Relaxed structures: P4/mmm TiAl(001) on I4/mcm Cr5B3(001)

4 cells of TiAl(001) on 1 of Cr5B3(001), with [010] along [100]; the film is strained by −3.7% and −3.7% in the plane and +4.0% along its normal. The learned potential PET-MAD placed the film on the substrate, for up to three pairs of terminations. DFT then relaxed up to 6 Å on each side of the interface, with the rest of the substrate held and the rest of the film rigid, and the same atoms of each slab alone.

The interface (12 Al, 18 B, 30 Cr and 12 Ti atoms), relaxed in r2SCAN+rVV10:
72
Lattice="5.4044 0 0 0 5.4044 0 0 0 40.32" pbc="T T F"
Cr 3.63 0.932 7.444
Cr 0.933 1.769 7.443
Cr 4.473 3.633 7.443
Cr 1.768 4.48 7.442
Cr 0.002 0.001 8.718
Cr 2.704 2.705 8.717
B 2.075 0.63 8.8
B 4.777 2.074 8.796
B 0.629 3.33 8.796
B 3.332 4.778 8.796
Cr 3.632 0.93 10.263
Cr 0.93 1.774 10.262
Cr 4.476 3.632 10.262
Cr 1.774 4.475 10.262
B 0.002 0 11.276
B 2.703 2.703 11.277
Cr 1.776 0.926 12.287
Cr 4.478 1.776 12.287
Cr 0.926 3.629 12.287
Cr 3.629 4.478 12.287
Cr 0 0 13.726
B 3.34 0.638 13.726
B 0.638 2.064 13.726
Cr 2.702 2.702 13.726
B 4.766 3.34 13.726
B 2.064 4.766 13.726
Cr 1.776 0.926 15.165
Cr 4.478 1.776 15.165
Cr 0.926 3.629 15.165
Cr 3.629 4.478 15.165
B 0 0 16.187
B 2.702 2.702 16.187
Cr 3.621 0.919 17.213
Cr 0.919 1.783 17.213
Cr 4.485 3.621 17.213
Cr 1.783 4.485 17.213
Cr 0 0 18.647
Cr 2.702 2.702 18.647
B 2.063 0.639 18.662
B 4.765 2.063 18.662
B 0.639 3.341 18.662
B 3.341 4.765 18.662
Cr 3.621 0.919 20.092
Cr 0.919 1.782 20.093
Cr 4.485 3.621 20.092
Cr 1.783 4.485 20.092
B 2.702 2.702 20.953
B 0 5.404 20.953
Ti 1.697 1.004 22.322
Ti 4.399 1.697 22.322
Ti 1.005 3.707 22.323
Ti 3.707 4.399 22.323
Al 2.701 2.701 24.565
Al 5.404 2.701 24.623
Al 2.701 5.403 24.623
Al 5.403 5.403 24.565
Ti 1.362 1.338 26.696
Ti 4.064 1.362 26.696
Ti 1.338 4.04 26.696
Ti 4.04 4.064 26.696
Al 2.701 2.701 28.78
Al 5.403 2.701 28.78
Al 2.701 5.403 28.78
Al 5.403 5.403 28.78
Ti 1.35 1.35 30.887
Ti 4.052 1.35 30.887
Ti 1.35 4.052 30.887
Ti 4.052 4.052 30.887
Al 2.698 0 32.904
Al 5.4 0 32.904
Al 2.698 2.702 32.904
Al 5.4 2.702 32.904

The slab of I4/mcm Cr5B3(001) alone (18 B and 30 Cr atoms), relaxed in r2SCAN+rVV10:
48
Lattice="5.4044 0 0 0 5.4044 0 0 0 26.88" pbc="T T F"
Cr 3.63 0.932 6.804
Cr 0.933 1.769 6.803
Cr 4.473 3.633 6.803
Cr 1.768 4.48 6.802
Cr 0.002 0.001 8.078
Cr 2.704 2.705 8.078
B 2.075 0.63 8.16
B 4.777 2.074 8.156
B 0.629 3.33 8.156
B 3.332 4.778 8.156
Cr 3.632 0.93 9.623
Cr 0.93 1.774 9.622
Cr 4.476 3.632 9.622
Cr 1.774 4.475 9.622
B 0.002 0 10.636
B 2.703 2.703 10.637
Cr 1.776 0.926 11.647
Cr 4.478 1.776 11.647
Cr 0.926 3.629 11.647
Cr 3.629 4.478 11.647
Cr 0 0 13.086
B 3.34 0.638 13.086
B 0.638 2.064 13.086
Cr 2.702 2.702 13.086
B 4.766 3.34 13.086
B 2.064 4.766 13.086
Cr 1.776 0.926 14.525
Cr 4.478 1.776 14.525
Cr 0.926 3.629 14.525
Cr 3.629 4.478 14.525
B 0 0 15.541
B 2.702 2.702 15.541
Cr 3.615 0.913 16.563
Cr 0.913 1.789 16.563
Cr 4.491 3.615 16.563
Cr 1.789 4.491 16.563
Cr 0 0 17.93
Cr 2.702 2.702 17.93
B 2.076 0.626 18.058
B 4.778 2.076 18.057
B 0.626 3.328 18.057
B 3.328 4.778 18.058
Cr 3.677 0.975 19.436
Cr 0.974 1.728 19.436
Cr 4.43 3.677 19.436
Cr 1.727 4.429 19.436
B 0 0 20.093
B 2.702 2.702 20.093

The strained slab of P4/mmm TiAl(001) alone (12 Al and 12 Ti atoms), relaxed in r2SCAN+rVV10:
24
Lattice="5.4044 0 0 0 5.4044 0 0 0 24" pbc="T T F"
Ti 1.349 1.346 6.793
Ti 4.051 1.346 6.793
Ti 1.349 4.048 6.793
Ti 4.051 4.048 6.793
Al 2.7 2.697 8.82
Al 5.402 2.697 8.82
Al 2.7 5.399 8.82
Al 5.402 5.399 8.82
Ti 1.349 1.346 10.946
Ti 4.051 1.346 10.946
Ti 1.349 4.048 10.946
Ti 4.051 4.048 10.946
Al 2.7 2.697 13.03
Al 5.402 2.697 13.03
Al 2.7 5.4 13.03
Al 5.402 5.4 13.03
Ti 1.349 1.346 15.136
Ti 4.051 1.346 15.136
Ti 1.349 4.048 15.136
Ti 4.051 4.048 15.136
Al 2.697 2.699 17.153
Al 5.399 2.699 17.153
Al 2.697 5.401 17.153
Al 5.399 5.401 17.153

The interface (12 Al, 18 B, 30 Cr and 12 Ti atoms), relaxed in r2SCAN+rVV10:
72
Lattice="5.4044 0 0 0 5.4044 0 0 0 40.32" pbc="T T F"
B 0.003 0.001 7.284
B 2.703 2.704 7.283
Cr 1.73 0.974 7.885
Cr 4.429 1.729 7.886
Cr 0.973 3.678 7.887
Cr 3.675 4.433 7.886
B 3.327 0.625 9.3
B 0.624 2.077 9.298
B 4.779 3.327 9.298
B 2.077 4.78 9.3
Cr 0 0.001 9.443
Cr 2.701 2.703 9.442
Cr 1.777 0.927 10.794
Cr 4.479 1.778 10.794
Cr 0.924 3.628 10.794
Cr 3.628 4.48 10.793
B 0 0 11.815
B 2.702 2.702 11.815
Cr 3.629 0.926 12.834
Cr 0.926 1.776 12.834
Cr 4.478 3.629 12.834
Cr 1.776 4.478 12.834
Cr 0 0 14.274
B 2.064 0.638 14.274
B 4.766 2.064 14.274
Cr 2.702 2.702 14.274
B 0.638 3.34 14.274
B 3.34 4.766 14.274
Cr 3.629 0.926 15.713
Cr 0.926 1.776 15.713
Cr 4.478 3.629 15.713
Cr 1.776 4.478 15.713
B 0 0 16.739
B 2.702 2.702 16.739
Cr 1.776 0.926 17.753
Cr 4.479 1.776 17.753
Cr 0.926 3.628 17.753
Cr 3.629 4.478 17.753
Cr 0 0 19.184
B 3.322 0.62 19.225
B 0.62 2.083 19.225
Cr 2.703 2.702 19.184
B 4.785 3.322 19.225
B 2.083 4.785 19.225
Cr 1.72 0.984 20.606
Cr 4.421 1.719 20.606
Cr 0.983 3.685 20.606
Cr 3.686 4.422 20.606
Ti 2.702 2.706 22.445
Ti 0.005 5.403 22.445
Ti 2.708 0.005 22.673
Ti 0 2.701 22.673
Al 1.359 1.347 24.741
Al 4.062 1.358 24.742
Al 1.349 4.05 24.741
Al 4.051 4.06 24.741
Ti 2.705 0.002 26.823
Ti 0.003 2.704 26.823
Ti 0.003 0.002 26.868
Ti 2.706 2.704 26.868
Al 1.354 1.353 28.937
Al 4.057 1.353 28.937
Al 1.354 4.055 28.937
Al 4.057 4.055 28.937
Ti 0.003 0.002 31.043
Ti 2.705 0.002 31.043
Ti 0.003 2.704 31.043
Ti 2.705 2.704 31.043
Al 1.351 1.354 33.06
Al 4.053 1.354 33.06
Al 1.351 4.056 33.06
Al 4.053 4.056 33.06

The slab of I4/mcm Cr5B3(001) alone (18 B and 30 Cr atoms), relaxed in r2SCAN+rVV10:
48
Lattice="5.4044 0 0 0 5.4044 0 0 0 26.88" pbc="T T F"
B 0.003 0.001 6.804
B 2.703 2.704 6.803
Cr 1.73 0.974 7.405
Cr 4.429 1.729 7.405
Cr 0.973 3.678 7.407
Cr 3.675 4.433 7.405
B 3.327 0.625 8.82
B 0.624 2.077 8.818
B 4.779 3.327 8.818
B 2.077 4.78 8.819
Cr 0 0.001 8.963
Cr 2.701 2.703 8.962
Cr 1.777 0.927 10.314
Cr 4.479 1.778 10.313
Cr 0.924 3.628 10.313
Cr 3.628 4.48 10.313
B 0 0 11.334
B 2.702 2.702 11.334
Cr 3.629 0.926 12.354
Cr 0.926 1.776 12.354
Cr 4.478 3.629 12.354
Cr 1.776 4.478 12.354
Cr 0 0 13.793
B 2.064 0.638 13.793
B 4.766 2.064 13.793
Cr 2.702 2.702 13.793
B 0.638 3.34 13.793
B 3.34 4.766 13.793
Cr 3.629 0.926 15.232
Cr 0.926 1.776 15.232
Cr 4.478 3.629 15.232
Cr 1.776 4.478 15.232
B 0 0 16.266
B 2.702 2.702 16.266
Cr 1.776 0.926 17.267
Cr 4.478 1.776 17.267
Cr 0.926 3.629 17.267
Cr 3.628 4.478 17.267
B 3.33 0.628 18.73
B 0.628 2.074 18.731
B 4.777 3.33 18.73
B 2.074 4.777 18.731
Cr 0 0 18.791
Cr 2.702 2.702 18.791
Cr 1.753 0.95 20.061
Cr 4.455 1.753 20.061
Cr 0.949 3.652 20.061
Cr 3.652 4.455 20.061

The interface (12 Al, 18 B, 30 Cr and 12 Ti atoms), relaxed in r2SCAN+rVV10:
72
Lattice="5.4044 0 0 0 5.4044 0 0 0 40.32" pbc="T T F"
B 2.702 2.704 7.092
Cr 1.785 0.976 7.805
Cr 4.425 1.786 7.806
Cr 0.975 3.618 7.805
Cr 3.619 4.428 7.805
Cr 0.001 0.001 9.121
B 3.332 0.624 9.174
B 0.626 2.072 9.172
B 4.779 3.333 9.171
B 2.072 4.778 9.173
Cr 2.702 2.703 9.254
Cr 1.77 0.922 10.643
Cr 4.483 1.77 10.642
Cr 0.921 3.636 10.643
Cr 3.636 4.483 10.643
B 0.001 0.001 11.668
B 2.703 2.702 11.653
Cr 3.629 0.926 12.673
Cr 0.926 1.776 12.673
Cr 4.478 3.629 12.673
Cr 1.776 4.478 12.673
Cr 0 0 14.112
B 2.064 0.638 14.112
B 4.766 2.064 14.112
Cr 2.702 2.702 14.112
B 0.638 3.34 14.112
B 3.34 4.766 14.112
Cr 3.629 0.926 15.551
Cr 0.926 1.776 15.551
Cr 4.478 3.629 15.551
Cr 1.776 4.478 15.551
B 0 0 16.578
B 2.702 2.702 16.579
Cr 1.783 0.921 17.593
Cr 4.483 1.784 17.593
Cr 0.92 3.62 17.593
Cr 3.62 4.483 17.593
Cr 5.404 0 18.987
B 3.342 0.635 19.061
B 0.635 2.061 19.06
Cr 2.701 2.702 19.058
B 4.768 3.343 19.06
B 2.061 4.769 19.06
Cr 1.788 0.926 20.478
Cr 4.477 1.789 20.477
Cr 0.926 3.615 20.476
Cr 3.615 4.478 20.477
B 2.701 2.702 21.327
Ti 3.681 0.991 22.67
Ti 0.991 1.725 22.671
Ti 4.41 3.681 22.671
Ti 1.72 4.415 22.667
Al 2.698 2.702 24.904
Al 5.401 5.403 24.881
Al 2.699 0 24.984
Al 5.4 2.701 24.986
Ti 4.042 1.34 27.038
Ti 1.337 1.358 27.037
Ti 4.06 4.045 27.037
Ti 1.355 4.063 27.038
Al 2.698 2.701 29.124
Al 5.4 2.701 29.124
Al 2.698 5.404 29.124
Al 5.4 5.404 29.124
Ti 1.347 1.35 31.231
Ti 4.049 1.35 31.231
Ti 1.347 4.053 31.231
Ti 4.049 4.053 31.231
Al 2.695 0.001 33.248
Al 5.397 0.001 33.248
Al 2.695 2.703 33.248
Al 5.397 2.703 33.248

The slab of I4/mcm Cr5B3(001) alone (18 B and 30 Cr atoms), relaxed in r2SCAN+rVV10:
48
Lattice="5.4044 0 0 0 5.4044 0 0 0 28" pbc="T T F"
B 2.702 2.704 6.981
Cr 1.785 0.976 7.693
Cr 4.425 1.786 7.695
Cr 0.975 3.618 7.694
Cr 3.619 4.428 7.693
Cr 0.001 0.001 9.009
B 3.332 0.624 9.062
B 0.626 2.072 9.06
Cr 2.702 2.703 9.142
B 4.779 3.333 9.06
B 2.072 4.778 9.061
Cr 1.77 0.922 10.531
Cr 4.483 1.77 10.53
Cr 0.921 3.636 10.531
Cr 3.636 4.483 10.531
B 2.703 2.702 11.542
B 0.001 0.001 11.557
Cr 3.629 0.926 12.562
Cr 0.926 1.776 12.562
Cr 4.478 3.629 12.562
Cr 1.776 4.478 12.562
Cr 0 0 14.001
B 2.064 0.638 14.001
B 4.766 2.064 14.001
Cr 2.702 2.702 14.001
B 0.638 3.34 14.001
B 3.34 4.766 14.001
Cr 3.629 0.926 15.44
Cr 0.926 1.776 15.44
Cr 4.478 3.629 15.44
Cr 1.776 4.478 15.44
B 0 0 16.453
B 2.702 2.702 16.478
Cr 1.777 0.909 17.473
Cr 4.495 1.777 17.473
Cr 0.909 3.627 17.473
Cr 3.627 4.495 17.473
Cr 0 0 18.944
Cr 2.702 2.702 18.895
B 3.33 0.624 18.962
B 0.624 2.074 18.962
B 4.781 3.331 18.962
B 2.074 4.781 18.962
Cr 1.767 0.988 20.303
Cr 4.416 1.767 20.303
Cr 0.988 3.638 20.303
Cr 3.637 4.416 20.303
B 2.702 2.702 21.053
